Relaxed structures: amorphous SiO2/HfO2 with an oxide layer of 50% Al and 50% Li

Each slab has the added oxide between SiO2 below and HfO2 above. Learned potentials melted, quenched and relaxed it. DFT then relaxed only its middle, for up to 12 steps.

A slab (Al4Hf24Li4O104Si24), relaxed in r2SCAN:
160
Lattice="10.5 0 0 0 10.5 0 0 0 28" pbc="T T F"
O 1.267 0.123 5.35
O 6.557 0.323 5.544
O 2.345 2.781 5.522
O 0.49 7.967 5.454
O 9.202 10.196 5.591
O 3.813 0.568 5.662
O 9.549 5.747 5.843
Si 0.176 9.542 5.922
Si 2.338 1.19 5.979
O 1.743 5.409 6.007
O 5.148 8.707 5.951
O 7.135 4.186 6.168
O 4.388 4.452 6.235
Si 0.481 6.482 6.24
Si 5.132 10.328 6.207
O 7.004 6.656 6.263
Si 2.765 4.144 6.377
Si 8.097 5.47 6.544
Si 7.849 10.387 6.475
Si 6.256 7.944 6.882
Si 5.749 4.013 7.058
O 7.51 8.94 7.146
O 0.181 9.492 7.536
O 1.971 1.234 7.563
O 5.652 2.505 7.612
O 7.8 0.941 7.737
O 5.297 0.058 7.833
O 0.517 6.892 7.814
O 2.685 3.723 7.947
O 8.501 5.274 8.119
O 5.387 7.601 8.213
Si 6.307 1.23 8.384
O 5.978 4.854 8.449
Si 0.326 8.301 8.604
Si 2.272 2.344 8.693
Si 7.384 5.1 9.272
O 0.851 2.555 9.396
O 1.726 8.601 9.411
Li 4.367 9.824 9.552
O 3.308 1.68 9.735
O 9.611 8.373 9.656
Si 5.633 7.183 9.803
O 6.074 1.431 9.964
O 7.108 6.527 9.982
O 7.813 3.874 10.209
O 4.559 6.206 10.484
O 5.501 8.613 10.618
Si 0.548 2.998 10.914
O 0.386 4.566 11.004
Si 1.859 8.735 11.046
Si 9.518 8.883 11.217
O 2.948 10.022 11.187
Si 2.988 1.175 11.271
O 5.309 3.832 11.267
Si 5.678 2.259 11.357
O 9.611 2.367 11.381
O 2.801 4.59 11.634
O 0.521 9.479 11.592
O 8.611 10.128 11.573
O 1.608 1.915 11.75
Si 8.306 3.317 11.665
Si 4.301 5.079 11.657
O 1.954 7.272 11.652
O 4.36 1.569 12.03
Al 1.398 5.605 12.02
O 9.269 7.539 12.091
O 7.118 2.219 12.176
Li 10.472 0.733 12.29
Si 5.686 8.704 12.297
O 8.474 4.441 12.73
O 6.745 7.534 12.692
O 6.1 10.154 12.766
O 4.32 8.273 13.049
O 4.545 5.679 13.153
Si 8.235 7.606 13.363
Hf 7.91 0.34 13.498
O 0.627 5.387 13.556
O 9.76 1.188 13.953
Al 9.494 5.051 14.011
Si 4.133 6.983 14.059
O 8.367 9.013 14.1
O 8.564 6.497 14.475
O 2.648 7.128 14.714
O 9.503 3.755 15.21
Li 1.294 5.924 15.171
O 7.293 0.552 15.312
Al 10.249 2.127 15.315
Li 5.848 9.012 15.336
O 4.981 7.123 15.426
O 1.208 1.795 16.363
O 10.244 6.087 16.468
O 4.343 9.426 16.568
O 6.684 2.596 16.711
Hf 3.197 7.596 16.678
O 9.597 9.084 16.688
O 1.869 9.215 16.745
O 9.247 1.89 16.793
O 2.426 5.472 16.843
O 7.371 5.612 16.789
O 7.038 8.861 16.796
O 3.773 2.39 16.937
Hf 8.249 0.089 17.002
Hf 8.256 3.779 16.96
Hf 8.625 7.303 16.958
Hf 3.04 0.477 17.077
Al 3.124 3.962 17.458
O 4.675 7.324 18.131
Hf 5.551 2.337 18.24
O 9.88 3.93 18.226
Hf 0.691 5.662 18.171
Hf 0.481 9.077 18.246
Hf 5.672 9.179 18.24
Hf 0.323 2.045 18.276
O 4.637 4.264 18.279
Hf 6.005 5.77 18.298
O 4.567 0.481 18.449
O 9.843 0.284 18.557
O 7.069 0.367 18.616
O 9.864 7.331 18.568
O 1.928 7.401 18.591
O 1.877 0.492 18.695
O 1.864 3.746 18.674
O 7.228 7.376 18.747
O 7.141 3.92 18.779
O 0.75 2.148 20.362
O 5.996 2.154 20.368
O 5.993 5.648 20.353
O 0.741 5.652 20.366
O 0.743 9.142 20.368
O 5.996 9.143 20.361
O 3.274 2.146 20.561
O 8.522 2.15 20.556
O 3.267 5.647 20.554
O 8.52 5.65 20.565
O 3.271 9.146 20.556
O 8.521 9.151 20.569
Hf 2.159 0.396 20.847
Hf 2.157 3.897 20.845
Hf 7.406 3.9 20.846
Hf 2.153 7.397 20.85
Hf 7.408 7.399 20.846
Hf 7.409 0.4 20.852
Hf 9.993 2.15 21.945
Hf 4.744 5.647 21.938
Hf 4.742 9.144 21.943
Hf 4.742 2.147 21.95
Hf 9.991 5.649 21.953
Hf 9.994 9.148 21.955
O 0.787 0.399 22.318
O 6.035 0.396 22.319
O 0.786 3.9 22.318
O 6.036 3.904 22.318
O 0.785 7.399 22.328
O 6.035 7.394 22.314
O 3.596 0.395 22.374
O 8.847 0.406 22.38
O 3.595 3.898 22.371
O 8.845 3.897 22.375
O 3.595 7.397 22.37
O 8.844 7.4 22.38

A slab (Al4Hf24Li4O104Si24), relaxed in r2SCAN:
160
Lattice="10.5 0 0 0 10.5 0 0 0 28" pbc="T T F"
O 7.506 3.908 5.173
O 5.923 6.235 5.363
O 10.264 2.8 5.45
Si 6.281 4.722 5.934
Si 8.931 3.667 5.959
O 4.933 3.802 6.006
O 3.517 6.931 5.991
O 5.306 8.948 6.005
O 1.143 0.468 6.08
O 2.437 2.69 6.087
Si 5.055 7.336 6.228
O 4.754 1.205 6.298
O 9.44 5.187 6.269
Si 0.943 2.064 6.366
O 1.452 8.335 6.486
Si 3.985 2.627 6.635
O 1.377 5.684 6.811
Si 2.263 7.018 6.995
Si 4.836 10.209 6.963
Si 1.723 9.815 7.065
O 8.547 2.899 7.342
O 6.855 5.044 7.423
O 3.308 9.922 7.39
Si 10.419 5.594 7.49
O 5.298 7.05 7.815
O 0.447 2.175 7.935
O 8.881 0.246 8.17
O 3.798 2.827 8.239
Li 7.574 1.512 8.315
O 10.167 6.987 8.267
O 5.816 10.239 8.269
Si 6.586 6.3 8.408
Si 9.658 3 8.52
O 7.691 7.498 8.473
O 1.031 9.946 8.487
O 2.628 7.058 8.575
O 10.247 4.505 8.672
Li 7.639 9.427 8.689
Si 10.069 10.241 9.106
Si 9.122 7.398 9.435
O 8.752 2.528 9.743
Si 4.13 2.763 9.814
O 9.406 8.923 9.792
O 5.358 1.675 9.925
O 6.428 5.84 9.919
Si 5.477 0.055 9.963
Si 2.581 7.053 10.188
O 4.541 4.205 10.3
O 10.404 0.678 10.389
O 4.192 9.895 10.61
O 2.796 2.387 10.654
O 4.086 6.745 10.69
O 2.077 8.522 10.665
O 6.819 10.03 10.701
O 9.29 6.574 10.775
Si 5.17 5.564 10.922
O 1.536 6.024 10.855
Si 9.43 1.763 11.033
Li 1.473 4.085 11.411
Si 2.96 9.469 11.645
O 10.32 2.888 11.732
Al 0.155 6.573 11.899
O 8.283 1.214 11.959
O 2.173 0.32 12.094
Si 2.779 1.814 12.221
O 8.165 4.205 12.28
Si 7.469 10.338 12.262
O 5.586 5.398 12.42
O 4.315 1.722 12.641
Si 9.596 3.895 12.837
O 0.241 5.063 12.852
O 8.414 9.211 12.85
O 3.321 8.63 12.955
O 1.994 2.886 13.096
O 0.468 7.758 13.146
O 6.289 0.284 13.251
Al 6.798 4.541 13.309
Si 5.454 1.578 13.792
O 6.227 2.985 13.905
O 9.792 3.345 14.333
Hf 2.165 7.863 14.408
Hf 9.764 9.322 14.436
O 7.482 5.521 14.57
O 9.289 0.693 14.728
Hf 1.46 4.069 14.67
O 3.523 4.313 14.935
O 1.135 9.316 15.085
O 4.868 1.291 15.259
O 1.272 5.999 15.297
O 3.734 6.993 15.392
Li 5.479 3.12 15.812
Si 3.974 5.516 15.941
Hf 9.5 2.144 16.026
O 9.206 8.668 16.243
O 0.804 3.147 16.273
Hf 7.735 5.364 16.44
O 7.628 3.213 16.456
O 5.459 5.276 16.64
O 3.352 9.66 16.767
O 9.61 5.459 16.914
O 6.647 10.062 16.925
Hf 4.919 0.361 17.098
O 10.463 0.503 17.07
O 2.92 5.143 17.195
Hf 0.913 5.898 17.362
O 7.184 7.183 17.439
Al 7.79 8.853 17.364
Al 10.356 9.25 17.714
O 5.293 2.268 17.829
O 1.054 7.832 17.754
O 9.043 2.217 18.285
O 2.184 2.017 18.369
Hf 7.124 2.84 18.419
O 4.254 7.37 18.506
Hf 2.998 8.891 18.475
Hf 3.027 3.716 18.639
O 7.455 4.741 18.648
Hf 5.808 6.28 18.614
O 8.822 9.385 18.684
Hf 0.373 1.396 18.759
O 1.296 4.647 19.019
O 1.135 9.983 19.048
O 4.524 10.086 19.033
O 4.792 4.586 19.147
O 3.003 0.896 20.7
O 6.504 0.9 20.7
O 10.004 0.895 20.702
O 3.002 6.144 20.684
O 6.499 6.148 20.684
O 10.006 6.144 20.688
O 3.003 3.614 20.885
O 6.504 3.619 20.887
O 10.007 3.615 20.883
O 3.002 8.869 20.892
O 6.504 8.873 20.895
O 10.002 8.869 20.891
Hf 1.255 4.731 21.166
Hf 4.753 4.73 21.166
Hf 8.256 4.731 21.164
Hf 1.253 9.983 21.183
Hf 4.753 9.983 21.183
Hf 8.254 9.985 21.185
Hf 3.003 2.146 22.283
Hf 6.505 2.148 22.282
Hf 10.005 2.149 22.282
Hf 3.002 7.39 22.273
Hf 6.502 7.391 22.273
Hf 10.003 7.392 22.275
O 1.256 6.095 22.643
O 4.751 6.094 22.641
O 8.251 6.096 22.637
O 1.256 0.849 22.659
O 4.754 0.849 22.658
O 8.254 0.851 22.659
O 1.253 3.293 22.701
O 4.752 3.292 22.699
O 8.257 3.293 22.697
O 1.251 8.537 22.705
O 4.751 8.535 22.703
O 8.254 8.537 22.706

A slab (Al4Hf24Li4O104Si24), relaxed in r2SCAN:
160
Lattice="10.5 0 0 0 10.5 0 0 0 28" pbc="T T F"
O 0.204 5.249 5.174
O 2.096 7.242 5.307
O 9.776 2.42 5.428
O 10 7.893 5.529
O 7.37 8.236 5.512
O 7.091 1.838 5.574
O 4.869 7.239 5.643
O 8.949 10.359 5.638
Si 0.604 6.722 5.794
Si 10.411 3.842 6.011
Si 8.625 1.405 6.06
Si 8.78 8.806 6.111
O 4.255 3.054 6.179
Si 3.409 7.758 6.152
O 3.461 9.398 6.176
Si 6.324 7.329 6.365
Si 5.748 2.313 6.462
O 1.421 3.504 6.593
O 7.015 5.874 6.554
O 9.135 4.276 6.923
O 5.224 0.851 6.983
Si 2.862 2.906 7.1
Si 3.783 0.12 7.207
O 2.651 1.291 7.17
O 6.499 3.457 7.334
Si 7.624 4.631 7.378
O 0.657 6.54 7.412
O 3.221 7.095 7.63
O 8.755 1.414 7.704
O 6.136 8.044 7.828
O 8.639 8.682 7.759
Si 1.826 6.92 8.453
O 3.176 3.6 8.559
Si 7.291 8.768 8.718
O 3.758 9.966 8.668
O 7.843 4.937 8.941
O 7.026 10.352 8.966
Si 7.91 1.212 9.119
O 1.674 8.345 9.29
O 6.898 2.448 9.421
O 5.185 4.895 9.35
O 2.373 5.813 9.525
Si 6.575 4.058 9.728
Si 3.571 4.694 9.659
Si 2.732 9.478 9.808
O 7.471 8.003 10.092
O 2.211 0.406 10.465
O 8.818 1.129 10.485
O 4.791 1.278 11.137
O 3.722 9.215 11.123
O 3.461 4.23 11.208
O 6.29 3.792 11.319
Si 3.495 0.338 11.539
Si 7.829 8.189 11.662
O 9.381 7.702 11.814
Si 8.372 0.778 12.043
Si 5.732 2.362 11.96
O 7.865 9.762 12.077
O 7.067 1.649 12.498
O 6.833 7.413 12.597
Si 3.695 4.128 12.812
O 0.904 6.523 12.876
Li 5.126 7.007 12.906
O 2.995 0.589 13.013
O 9.572 1.06 13.116
O 4.657 2.84 13.1
Li 0.357 2.579 13.173
Si 10.221 7.635 13.18
O 2.16 4.15 13.427
O 4.522 5.294 13.531
O 0.225 9.058 13.746
O 10.14 4.304 13.823
Si 0.985 5.225 13.845
Li 7.366 7.353 14.315
O 9.274 7.058 14.4
Al 3.352 0.435 14.681
Hf 10.22 0.116 14.874
O 5.34 7.075 14.974
O 4.526 9.661 14.995
O 0.242 2.234 15.268
Al 9.497 3.575 15.301
Al 4.984 5.333 15.261
O 1.091 5.909 15.333
O 3.323 2.024 15.453
O 1.876 10.335 15.502
O 8.032 2.714 15.556
O 8.587 9.918 15.73
Si 4.672 8.296 15.787
Al 9.965 6.683 15.955
O 3.59 5.028 16.2
O 6.253 4.663 16.375
O 9.485 4.987 16.539
Hf 1.809 2.141 16.613
O 3.278 7.917 16.596
O 5.873 0.671 17.036
O 8.507 7.33 17.026
O 5.775 8.347 17.036
O 0.352 0.459 17.13
Hf 6.923 2.525 17.145
O 0.62 7.689 17.084
Hf 2.212 5.887 17.198
Hf 7.39 9.719 17.317
O 1.377 3.987 17.429
Hf 1.965 9.522 17.454
Hf 7.505 5.649 17.701
O 2.847 0.964 17.927
O 8.164 1.109 17.949
O 8.12 3.747 18.261
Hf 4.714 0.647 18.728
Hf 10.136 4.29 18.693
O 3.503 6.183 18.708
Hf 9.853 0.599 18.823
Hf 9.875 7.645 18.772
Hf 4.708 7.716 18.784
O 3.487 9.307 18.798
O 8.726 9.314 18.788
O 5.638 2.456 18.975
Li 4.657 4.559 19.025
O 0.83 5.973 19.095
O 6.139 6.156 19.084
O 0.289 2.413 19.175
O 8.866 5.956 19.176
O 0.754 9.425 19.178
O 6.043 9.566 19.225
O 4.829 0.732 20.859
O 10.08 0.733 20.858
O 4.829 4.233 20.861
O 10.079 4.232 20.855
O 4.829 7.731 20.857
O 10.078 7.738 20.857
O 2.107 7.738 21.049
O 2.108 0.737 21.052
O 7.358 0.73 21.058
O 2.107 4.235 21.054
O 7.356 4.229 21.054
O 7.357 7.733 21.056
Hf 0.993 2.486 21.34
Hf 6.242 2.479 21.344
Hf 0.993 5.987 21.338
Hf 6.243 5.981 21.342
Hf 0.99 9.487 21.338
Hf 6.242 9.482 21.343
Hf 3.576 0.733 22.444
Hf 8.83 0.731 22.446
Hf 3.579 4.234 22.445
Hf 8.83 4.231 22.441
Hf 3.577 7.735 22.441
Hf 8.829 7.734 22.444
O 4.873 2.482 22.817
O 10.124 2.485 22.814
O 4.875 5.986 22.817
O 10.126 5.986 22.811
O 4.867 9.482 22.811
O 10.121 9.487 22.813
O 2.431 2.486 22.869
O 7.683 2.482 22.871
O 2.433 5.987 22.864
O 7.685 5.981 22.866
O 2.426 9.486 22.868
O 7.678 9.483 22.876

A slab (Al4Hf24Li4O104Si24), relaxed in r2SCAN:
160
Lattice="10.5 0 0 0 10.5 0 0 0 28" pbc="T T F"
O 7.592 0.254 5.473
O 5.003 0.852 5.463
O 8.409 8.034 5.478
O 2.281 0.068 5.749
O 10.147 10.115 5.699
O 7.334 5.437 5.85
O 4.732 4.597 5.913
O 6.743 2.852 6.018
Si 8.635 9.6 6
Si 6.46 1.243 6.133
O 3.147 2.494 6.216
O 2.041 4.934 6.186
Si 3.574 0.929 6.261
O 9.927 5.965 6.283
Si 8.407 6.592 6.308
Si 6.264 4.363 6.468
Si 3.355 4.049 6.601
Si 0.918 10.482 6.647
Si 0.693 5.272 7.054
O 0.814 1.424 7.37
O 8.428 9.501 7.609
O 3.861 0.274 7.737
O 6.341 0.931 7.725
O 0.218 3.897 7.719
O 7.872 6.981 7.8
O 5.873 8.886 7.916
O 0.94 9.397 7.851
O 6.105 4.55 8.1
O 3.555 4.084 8.227
O 1.153 6.205 8.282
Si 7.405 8.448 8.305
Si 5.293 10.36 8.378
Si 0.314 2.493 8.46
O 9.287 2.164 8.853
Si 4.897 4.13 9.14
Si 0.466 9.46 9.396
O 9.548 10.189 9.642
O 1.368 2.47 9.698
O 5.357 2.729 9.81
Si 1.147 6.534 9.844
O 7.523 8.498 9.92
O 5.31 0.137 9.971
O 0.302 7.951 9.973
Si 9.04 1.145 10.113
O 1.525 10.362 10.222
O 4.603 5.089 10.415
O 2.623 6.816 10.382
O 5.142 7.597 10.442
O 7.548 1.328 10.617
Si 5.917 1.481 10.671
O 0.373 5.393 10.686
Si 1.25 1.341 10.853
Si 4.076 6.516 11.018
Li 9.108 7.564 11.026
Si 6.626 7.715 11.074
O 10.154 1.473 11.304
O 7.441 6.413 11.402
O 2.226 1.444 12.106
Li 7.603 4.775 12.08
O 5.58 1.683 12.225
Si 0.09 5.376 12.321
O 6.466 8.66 12.438
O 9.024 9.441 12.407
O 3.72 9.684 12.525
O 9.489 4.148 12.573
O 4.067 6.746 12.623
O 10.041 6.877 12.557
Si 2.537 0.121 13.034
Li 9.984 0.613 13.042
O 1.433 5.16 13.149
O 1.071 9.773 13.256
Al 10.1 8.381 13.44
Si 7.674 9.33 13.362
Al 4.36 8.342 13.471
O 7.374 3.019 13.611
Si 6.325 1.685 13.692
O 7.223 0.322 13.787
Si 9.013 3.32 13.974
O 9.68 1.907 14.374
O 8.438 8.422 14.488
O 2.723 0.525 14.586
Hf 2.494 6.031 14.594
O 2.904 8.068 14.591
O 5.249 1.753 14.86
O 3.918 4.74 14.861
O 5.368 8.457 14.9
O 0.415 8.019 14.963
O 9.045 4.509 15.052
Al 1.657 9.428 15.087
Li 7.173 4.186 15.473
O 1.155 5.675 16.037
O 0.334 10.209 16.124
Hf 3.945 1.181 16.344
O 7.804 2.502 16.357
Hf 9.507 8.349 16.429
Hf 9.49 1.333 16.519
O 2.73 2.844 16.512
Al 10.086 4.884 16.535
O 2.802 9.734 16.55
Hf 4.372 8.341 16.594
O 8.312 9.998 16.621
O 10.443 3.099 16.688
O 3.484 6.463 16.709
Hf 4.17 4.399 16.779
O 8.936 6.387 16.76
O 6.157 4.944 17.034
O 5.25 10.277 17.174
O 5.085 2.61 17.445
O 5.978 7.842 17.707
O 0.538 8.106 17.782
Hf 6.949 2.949 18.039
Hf 7.353 6.344 18.035
Hf 1.791 6.429 18.017
Hf 1.419 2.953 18.079
Hf 6.97 9.779 18.076
Hf 1.527 9.979 18.12
O 0.269 1.146 18.213
O 0.444 4.88 18.249
O 2.868 1.08 18.449
O 3.008 4.618 18.499
O 8.306 8.196 18.525
O 7.885 1.144 18.553
O 8.133 4.544 18.601
O 2.972 8.189 18.585
O 1.758 2.884 20.179
O 7.006 2.887 20.19
O 1.755 6.388 20.183
O 7.002 6.39 20.196
O 1.753 9.879 20.179
O 7.001 9.883 20.192
O 4.287 2.883 20.38
O 9.534 2.885 20.384
O 4.285 6.383 20.377
O 9.531 6.385 20.384
O 4.282 9.881 20.385
O 9.53 9.88 20.388
Hf 3.173 1.132 20.662
Hf 8.421 1.133 20.674
Hf 3.171 4.633 20.662
Hf 8.419 4.634 20.677
Hf 3.168 8.131 20.665
Hf 8.415 8.133 20.678
Hf 0.511 2.881 21.767
Hf 5.756 2.882 21.774
Hf 0.506 6.382 21.77
Hf 5.751 6.382 21.777
Hf 0.51 9.879 21.769
Hf 5.755 9.881 21.777
O 1.804 1.129 22.133
O 7.051 1.135 22.145
O 1.804 4.628 22.136
O 1.804 8.135 22.143
O 4.609 1.134 22.196
O 9.864 1.133 22.196
O 4.608 4.635 22.194
O 7.051 4.63 22.151
O 9.863 4.635 22.198
O 4.608 8.129 22.196
O 7.051 8.137 22.157
O 9.862 8.13 22.201

A slab (Al4Hf24Li4O104Si24), relaxed in r2SCAN:
160
Lattice="10.5 0 0 0 10.5 0 0 0 28" pbc="T T F"
O 1.678 7.81 5.158
O 2.26 10.498 5.39
O 1.025 2.388 5.6
O 9.948 6.637 5.623
O 1.518 5.007 5.655
O 4.038 8.484 5.81
O 7.526 5.428 5.929
Si 1.042 6.544 5.939
Si 2.509 8.99 5.916
Si 2.102 1.363 6.266
O 3.497 2.172 6.256
O 5.747 3.474 6.33
O 9.637 4.157 6.349
O 5.216 6.1 6.29
O 5.687 0.768 6.416
Si 0.705 3.779 6.375
Si 9.001 5.64 6.477
Si 6.244 4.941 6.776
Si 4.938 7.596 6.818
Si 4.978 2.168 6.87
O 6.199 8.6 7.09
O 1.365 6.654 7.538
O 2.074 9.091 7.468
Si 6.011 10.142 7.557
O 1.629 1.094 7.814
O 0.963 3.523 7.977
O 8.922 6.267 7.969
O 7.383 0.137 8.225
O 4.189 7.248 8.186
O 9.574 1.588 8.274
O 6.573 4.87 8.383
O 4.911 2.234 8.513
Si 1.471 7.997 8.464
Si 0.591 2.062 8.617
O 4.709 10.22 8.583
O 10.448 8.305 8.891
Si 8.236 1.189 9.093
Li 1.37 5.145 9.297
Si 9.521 6.981 9.325
O 7.526 2.685 9.375
Si 4.638 0.994 9.524
Si 3.833 7.071 9.725
Si 6.835 4.1 9.787
O 2.407 7.864 9.8
O 3.368 5.501 9.924
O 3.115 0.99 9.996
O 10.414 5.908 10.109
O 0.802 2.072 10.223
O 8.342 7.707 10.162
O 8.288 0.625 10.645
O 5.396 3.881 10.594
O 7.628 5.134 10.732
O 5.077 7.356 10.682
O 5.548 0.754 10.78
Si 2.247 1.91 10.94
Si 3.979 4.487 11.042
O 2.833 3.365 11.118
Li 9.433 5.021 11.444
Hf 6.945 7.095 11.444
Al 6.911 0.536 11.886
O 6.982 9.144 12.059
Li 4.301 0.34 12.26
O 2.374 1.089 12.345
O 0.159 10.186 12.316
O 3.938 5.167 12.5
Hf 8.939 9.229 12.636
O 8.817 7.207 12.814
O 6.333 5.992 12.998
O 5.679 1.437 13.055
Si 0.977 0.765 13.152
O 8.049 0.494 13.402
O 0.379 2.245 13.352
O 9.494 4.463 13.609
Si 5.071 5.314 13.656
Al 9.036 6.084 14.179
O 5.243 3.828 14.321
Si 5.462 2.218 14.419
O 1.498 0.075 14.54
Si 10.246 3.291 14.467
O 2.076 7.782 14.531
O 4.151 9.287 14.487
O 9.344 9.282 14.661
O 4.441 6.385 14.78
Si 3.623 7.821 14.958
Al 3.159 0.082 15.176
O 4.21 1.484 15.275
O 7.73 5.995 15.267
O 10.32 6.75 15.32
Hf 8.321 0.572 15.368
O 9.373 2.22 15.375
O 0.854 4.03 15.389
O 6.617 1.856 15.527
Hf 0.558 8.612 15.527
O 3.635 7.807 16.591
Hf 0.824 5.497 16.761
O 6.883 10.142 16.783
O 2.511 10.224 16.793
O 10.2 10.248 16.899
O 2.883 4.905 17.014
Hf 7.85 5.857 17.148
Hf 5.442 1.199 17.241
O 6.153 4.625 17.178
O 9.594 4.878 17.274
O 6.21 7.238 17.346
Hf 4.566 6.015 17.366
O 0.97 7.815 17.457
Al 1.155 0.635 17.577
O 3.851 2.016 17.962
O 8.532 7.636 18.05
O 1.114 2.275 18.058
O 6.54 2.339 18.345
Hf 3.005 8.735 18.363
Hf 6.649 8.87 18.35
Hf 2.663 3.491 18.515
Hf 9.869 8.953 18.546
O 4.795 9.931 18.582
Li 10.092 3.614 18.694
Si 6.316 3.894 18.765
O 1.167 4.892 18.917
O 4.03 7.161 18.892
O 4.724 4.529 19.03
O 7.695 4.768 19.04
O 1.23 10.003 18.989
O 8.224 10.025 19.02
O 2.855 3.6 20.624
O 6.357 3.601 20.625
O 9.858 3.602 20.627
O 2.857 8.851 20.613
O 6.354 8.853 20.613
O 9.857 8.856 20.611
O 2.856 0.877 20.807
O 6.356 0.877 20.811
O 9.856 0.881 20.809
O 2.857 6.124 20.818
O 6.358 6.125 20.817
O 9.857 6.127 20.807
Hf 1.106 5.01 21.108
Hf 4.607 5.011 21.109
Hf 8.107 5.01 21.109
Hf 1.106 10.262 21.095
Hf 4.605 10.261 21.093
Hf 8.107 10.264 21.094
Hf 2.857 2.343 22.203
Hf 6.356 2.343 22.205
Hf 9.857 2.343 22.207
Hf 2.857 7.599 22.2
Hf 6.358 7.599 22.199
Hf 9.857 7.598 22.194
O 1.106 1.194 22.625
O 4.605 1.194 22.623
O 8.106 1.194 22.627
O 1.108 3.636 22.58
O 4.605 3.636 22.578
O 8.105 3.636 22.581
O 1.102 6.449 22.629
O 4.607 6.449 22.632
O 8.11 6.45 22.629
O 1.105 8.889 22.565
O 4.605 8.89 22.567
O 8.103 8.889 22.563

A slab (Al4Hf24Li4O104Si24), relaxed in r2SCAN:
160
Lattice="10.5 0 0 0 10.5 0 0 0 28" pbc="T T F"
O 5.72 2.302 5.343
O 0.426 2.668 5.278
O 3.056 2.138 5.4
O 8.345 2.953 5.43
O 6.562 4.777 5.909
Si 6.883 3.196 6.038
Si 9.728 3.36 6.138
Si 4.426 1.811 6.191
Si 1.737 2.535 6.234
O 4.343 6.039 6.233
O 10.031 4.957 6.263
O 3.531 8.483 6.311
O 1.696 6.511 6.412
O 4.562 0.267 6.567
Si 3.181 6.99 6.813
O 1.871 3.975 7.002
Si 5.746 5.693 6.957
Si 0.891 5.282 7.103
O 1.403 1.349 7.31
O 6.633 6.939 7.445
Si 4.098 9.515 7.434
O 4.299 2.592 7.614
O 6.863 2.815 7.633
O 9.836 2.84 7.693
O 9.449 0.381 8.168
Si 0.095 1.511 8.265
O 5.412 4.876 8.319
O 5.341 8.984 8.323
Si 5.512 3.273 8.433
O 3.284 7.019 8.447
O 7.892 8.933 8.495
O 0.522 5.616 8.642
Si 6.588 8.017 8.649
O 2.936 9.624 8.585
Si 8.694 10.075 9.325
Si 2.749 8.262 9.417
O 1.179 7.961 9.536
O 0.595 1.446 9.761
Si 0.541 6.542 9.946
O 7.71 0.634 10.043
O 5.252 2.84 9.975
O 7.231 4.715 9.954
O 6.564 7.276 10.12
O 3.218 1.158 10.532
O 9.655 9.566 10.53
O 9.783 4.111 10.571
O 9.735 7.034 10.779
Si 1.702 1.643 10.896
O 3.299 8.49 10.929
O 1.819 3.248 11.027
Si 6.592 5.879 10.968
Si 4.552 1.915 11.114
Si 8.259 4.124 11.073
O 1.363 5.714 11.076
Si 0.676 4.282 11.437
Si 7.324 1.129 11.524
O 5.728 0.895 11.583
Si 9.998 8.427 11.624
O 7.796 2.699 11.69
O 5.23 5.739 11.812
O 7.76 5.336 12.131
O 1.111 0.934 12.198
O 1.028 8.559 12.294
Si 2.67 8.779 12.412
O 4.085 2.575 12.513
O 8.025 0.299 12.704
O 8.928 8.402 12.836
O 0.144 4.083 12.92
O 3.277 10.123 13.227
O 3.404 7.711 13.421
O 6.33 8.96 13.549
Hf 4.35 5.78 13.62
Si 7.883 9.429 13.581
Al 3.412 1.461 13.699
Li 7.347 4.19 13.706
Al 0.741 1.026 13.889
O 2.669 5.026 14.071
O 1.957 2.208 14.403
O 7.244 2.382 14.569
O 9.786 1.564 14.691
Hf 0.964 4.338 14.681
O 5.537 4.354 14.717
Hf 4.728 9.04 14.715
O 0.753 10.078 14.823
O 4.657 1.155 14.88
Li 0.758 8.13 14.946
O 9.145 4.048 15.086
O 8.428 9.609 15.09
O 0.184 6.202 15.199
O 4.991 6.939 15.179
Al 5.666 2.549 15.263
Si 8.657 2.518 15.294
O 6.006 9.439 16.208
O 7.645 6.97 16.337
Hf 9.804 10.395 16.295
Hf 9.175 5.708 16.428
O 3.446 9.326 16.537
Hf 5.719 5.571 16.564
O 0.751 4.018 16.693
O 8.617 1.909 16.839
Li 4.908 0.456 16.892
O 4.04 4.528 16.94
O 0.688 8.965 16.904
O 7.442 4.515 16.955
O 5.793 2.272 17.053
Al 2.146 10.414 17.311
Li 2.325 5.148 17.409
O 0.676 1.016 17.478
Hf 7.089 8.562 17.548
O 3.256 1.305 17.666
O 5.528 7.01 17.939
O 8.79 9.521 17.99
O 9.89 6.416 18.094
O 2.482 6.855 18.123
Hf 0.535 2.863 18.247
Hf 4.059 3.006 18.24
Hf 7.424 3.011 18.233
Hf 3.989 8.261 18.274
Hf 0.769 7.73 18.397
O 9.278 3.722 18.774
O 2.228 3.83 18.826
O 2.257 9.424 18.843
O 5.622 9.465 18.788
O 5.777 4.01 18.888
O 0.49 2.876 20.437
O 3.992 2.876 20.434
O 7.5 2.873 20.437
O 0.49 8.127 20.426
O 3.991 8.128 20.427
O 7.495 8.123 20.429
O 0.49 0.154 20.621
O 3.994 0.154 20.623
O 7.493 0.151 20.618
O 0.488 5.401 20.629
O 3.99 5.4 20.63
O 7.493 5.4 20.629
Hf 2.238 4.286 20.919
Hf 5.741 4.288 20.921
Hf 9.24 4.283 20.924
Hf 2.24 9.54 20.907
Hf 5.742 9.537 20.91
Hf 9.241 9.533 20.907
Hf 0.49 1.619 22.016
Hf 3.993 1.622 22.016
Hf 7.494 1.616 22.016
Hf 0.489 6.875 22.013
Hf 3.988 6.876 22.013
Hf 7.491 6.873 22.015
O 2.241 0.472 22.435
O 5.745 0.472 22.439
O 9.239 0.467 22.437
O 2.243 2.913 22.391
O 5.74 2.914 22.39
O 9.242 2.91 22.399
O 2.238 5.726 22.443
O 5.74 5.728 22.443
O 9.238 5.724 22.446
O 2.237 8.167 22.379
O 5.737 8.168 22.385
O 9.241 8.165 22.385
